Relaxed structures: I4/mcm Fe2B(101) on P-3m1 Sc2C(01-11)

4 cells of Fe2B(101) on 3 of Sc2C(01-11), with [11-1] along [10-1-1]; the film is strained by −2.6% and −3.5% in the plane and +3.3% along its normal. The learned potential PET-MAD placed the film on the substrate, for up to three pairs of terminations. DFT then relaxed up to 6 Å on each side of the interface, with the rest of the substrate held and the rest of the film rigid, and the same atoms of each slab alone.

The interface (28 B, 15 C, 56 Fe and 30 Sc atoms), relaxed in r2SCAN+rVV10:
129
Lattice="4.9833 6.336 0 -4.9833 6.336 0 0 0 35.84" pbc="T T F"
Sc -0.003 0.495 6.535
Sc -1.664 6.831 6.535
Sc 1.658 6.83 6.535
C -3.328 5.435 6.81
C -0.006 5.435 6.81
C 3.317 5.435 6.81
Sc -1.664 3.886 6.996
Sc 1.658 3.886 6.996
Sc -0.003 10.222 6.996
Sc -3.32 5.516 9.039
Sc 0.002 5.516 9.039
Sc 3.324 5.516 9.039
C -1.663 3.956 9.24
C 1.66 3.956 9.24
C -0.001 10.292 9.24
Sc -0.001 2.425 9.502
Sc -1.662 8.761 9.502
Sc 1.66 8.761 9.502
Sc -1.661 4.149 11.489
Sc 1.661 4.149 11.489
Sc 0 10.485 11.489
C 0 2.613 11.783
C -1.661 8.949 11.783
C 1.661 8.949 11.783
Sc -3.322 7.413 12.077
Sc 0 7.413 12.077
Sc 3.322 7.413 12.077
Sc -1.685 9.142 14.042
Sc 1.678 9.138 14.032
Sc 0.005 2.795 14.084
C -0.015 7.627 14.33
C 3.35 7.605 14.319
C -3.312 7.603 14.396
Sc 1.672 6.082 14.556
Sc -1.627 6.154 14.592
Sc 0.01 12.406 14.677
Sc 3.298 7.763 16.629
Sc 0.111 7.864 16.613
C 1.717 6.233 16.713
Sc -3.057 4.594 16.826
Sc -3.48 7.745 16.777
Sc 3.303 4.586 16.992
C 0.036 12.371 16.987
Sc 0.11 4.759 17.13
C -1.513 6.411 17.416
Fe 1.737 6.337 18.68
B -0.417 6.618 18.68
Fe -0.766 2.995 18.767
Fe -1.901 8.04 18.759
Fe 0.395 10.982 18.768
Fe 4.449 6.841 18.885
B 2.178 9.787 19.046
B 0.985 1.918 19.157
Fe 1.755 3.767 19.208
Fe -2.011 5.345 19.154
Fe 0.536 8.517 19.241
B 3.361 5.116 19.267
Fe 0.101 5.082 20.251
Fe 2.669 8.165 20.306
Fe -3.611 6.599 20.365
Fe -1.146 9.787 20.381
B -1.581 3.815 20.596
B -2.823 8.542 20.633
B -0.356 11.739 20.604
B 0.976 6.977 20.652
Fe 0.086 2.522 20.932
Fe -1.112 7.255 20.853
Fe 1.346 10.472 20.908
Fe 2.566 5.718 20.964
Fe 1.794 3.801 22.011
Fe -1.927 5.391 21.995
Fe 4.302 6.962 22.016
Fe 0.557 8.56 21.998
B -0.267 4.127 22.268
B -3.979 5.696 22.335
B 2.232 7.297 22.308
B -1.512 8.853 22.287
Fe -1.945 2.868 22.532
Fe 0.549 6.027 22.545
Fe -3.181 7.613 22.554
Fe -0.684 10.781 22.551
Fe 0.154 2.543 23.674
Fe 2.654 5.706 23.679
Fe -1.079 7.291 23.676
Fe 1.413 10.451 23.683
B 0.992 4.446 23.927
B -2.745 6.03 23.927
B 3.484 7.614 23.927
B -0.254 9.198 23.927
Fe -1.079 4.766 24.205
Fe -4.816 6.35 24.205
Fe 1.413 7.934 24.205
Fe -2.325 9.518 24.205
Fe -1.893 2.866 25.327
Fe 0.599 6.034 25.327
Fe -3.139 7.618 25.327
Fe -0.647 10.786 25.327
B -0.226 1.602 25.605
B 2.266 4.77 25.605
B -1.472 6.354 25.605
B 1.02 9.522 25.605
Fe 0.611 3.502 25.884
Fe -3.127 5.086 25.884
Fe 3.103 6.67 25.884
Fe -0.635 8.254 25.884
Fe -1.035 4.777 27.005
Fe -4.773 6.361 27.005
Fe 1.456 7.945 27.005
Fe -2.281 9.529 27.005
B 1.047 1.926 27.284
B -2.69 3.51 27.284
B 3.539 5.094 27.284
B -0.198 6.678 27.284
Fe -1.023 2.246 27.563
Fe 1.468 5.414 27.563
Fe -2.269 6.998 27.563
Fe 0.222 10.166 27.563
Fe 0.654 3.514 28.684
Fe -3.083 5.098 28.684
Fe 3.146 6.681 28.684
Fe -0.591 8.265 28.684
B -1.417 3.834 28.963
B 1.075 7.002 28.963
B -2.662 8.585 28.963
B -0.171 11.753 28.963
Fe 0.666 0.982 29.241
Fe 3.158 4.15 29.241
Fe -0.58 5.734 29.241
Fe 1.912 8.902 29.241

The strained slab of I4/mcm Fe2B(101) alone (28 B and 56 Fe atoms), relaxed in r2SCAN+rVV10:
84
Lattice="4.9833 6.336 0 -4.9833 6.336 0 0 0 24" pbc="T T F"
Fe -0.665 3.164 6.801
Fe 1.826 6.332 6.801
Fe -1.911 7.916 6.801
Fe 0.58 11.084 6.801
B 1.002 1.901 7.171
B -2.735 3.485 7.171
B 3.494 5.069 7.171
B -0.243 6.653 7.171
Fe 1.806 3.779 7.255
Fe -1.931 5.363 7.255
Fe 4.298 6.947 7.255
Fe 0.56 8.531 7.255
Fe 0.146 5.029 8.387
Fe -3.591 6.613 8.387
Fe 2.638 8.197 8.387
Fe -1.099 9.781 8.387
B -1.567 3.816 8.68
B 0.925 6.984 8.68
B -2.813 8.568 8.68
B -0.321 11.736 8.68
Fe 0.112 2.553 8.987
Fe 2.603 5.721 8.987
Fe -1.134 7.304 8.987
Fe 1.357 10.473 8.987
Fe 1.835 3.812 10.076
Fe -1.903 5.396 10.076
Fe 4.326 6.98 10.076
Fe 0.589 8.564 10.076
B -0.225 4.129 10.385
B -3.962 5.713 10.385
B 2.267 7.297 10.385
B -1.471 8.881 10.385
Fe -1.908 2.872 10.61
Fe 0.584 6.04 10.61
Fe -3.154 7.624 10.61
Fe -0.662 10.792 10.61
Fe 0.193 2.542 11.754
Fe 2.685 5.71 11.754
Fe -1.053 7.294 11.754
Fe 1.439 10.462 11.754
B 1.021 4.452 12
B -2.717 6.036 12
B 3.512 7.62 12
B -0.225 9.204 12
Fe -1.05 4.772 12.279
Fe -4.788 6.356 12.279
Fe 1.441 7.94 12.279
Fe -2.296 9.524 12.279
Fe -1.864 2.871 13.4
Fe 0.627 6.039 13.4
Fe -3.11 7.623 13.4
Fe -0.618 10.791 13.4
B -0.197 1.607 13.679
B 2.294 4.775 13.679
B -1.443 6.359 13.679
B 1.048 9.527 13.679
Fe 0.639 3.508 13.957
Fe -3.098 5.092 13.957
Fe 3.131 6.676 13.957
Fe -0.607 8.26 13.957
Fe -1.007 4.783 15.079
Fe -4.744 6.367 15.079
Fe 1.485 7.951 15.079
Fe -2.253 9.535 15.079
B 1.076 1.931 15.357
B -2.662 3.515 15.357
B 3.568 5.099 15.357
B -0.17 6.683 15.357
Fe -0.995 2.251 15.636
Fe 1.497 5.419 15.636
Fe -2.241 7.003 15.636
Fe 0.251 10.171 15.636
Fe 0.683 3.519 16.757
Fe -3.055 5.103 16.757
Fe 3.174 6.687 16.757
Fe -0.563 8.271 16.757
B -1.388 3.839 17.036
B 1.104 7.007 17.036
B -2.634 8.591 17.036
B -0.142 11.759 17.036
Fe 0.695 0.988 17.314
Fe 3.186 4.156 17.314
Fe -0.551 5.74 17.314
Fe 1.941 8.908 17.314
